Relaxed crystal structures

TlThVTe5 (Pmma), relaxed in r2SCAN:
{"group": "Pmma", "cell": {"a": 6.189, "b": 8.291, "c": 10.408}, "sites": [["Tl", "2e", 0.25, 0, 0.2398], ["Th", "2f", 0.25, 0.5, 0.6766], ["V", "2b", 0, 0.5, 0], ["Te", "2f", 0.25, 0.5, 0.2184], ["Te", "4h", 0, 0.2387, 0.5], ["Te", "4k", 0.25, 0.2498, 0.9027]]}

VCrAs2 (Pmc21), relaxed in r2SCAN:
{"group": "Pmc2_1", "cell": {"a": 3.574, "b": 6.291, "c": 5.826}, "sites": [["V", "2a", 0, 0.0407, 0], ["Cr", "2b", 0.5, 0.4729, 0.0127], ["As", "2a", 0, 0.3303, 0.2923], ["As", "2b", 0.5, 0.1689, 0.7237]]}

V6FeGe (Pm-3), relaxed in r2SCAN:
{"group": "Pm-3", "cell": {"a": 4.692}, "sites": [["V", "6f", 0.2427, 0, 0.5], ["Fe", "1a", 0, 0, 0], ["Ge", "1b", 0.5, 0.5, 0.5]]}

TiV2Mn (Immm), relaxed in r2SCAN:
{"group": "Immm", "cell": {"a": 2.942, "b": 4.16, "c": 8.613}, "sites": [["Ti", "2a", 0, 0, 0], ["V", "4j", 0.5, 0, 0.2679], ["Mn", "2c", 0.5, 0.5, 0]]}

V6Cr5Al (Immm), relaxed in r2SCAN:
{"group": "Immm", "cell": {"a": 4.162, "b": 5.941, "c": 12.542}, "sites": [["V", "4g", 0, 0.2339, 0], ["V", "8l", 0, 0.2557, 0.3294], ["Cr", "2b", 0, 0.5, 0.5], ["Cr", "4i", 0, 0, 0.1686], ["Cr", "4j", 0.5, 0, 0.3395], ["Al", "2c", 0.5, 0.5, 0]]}
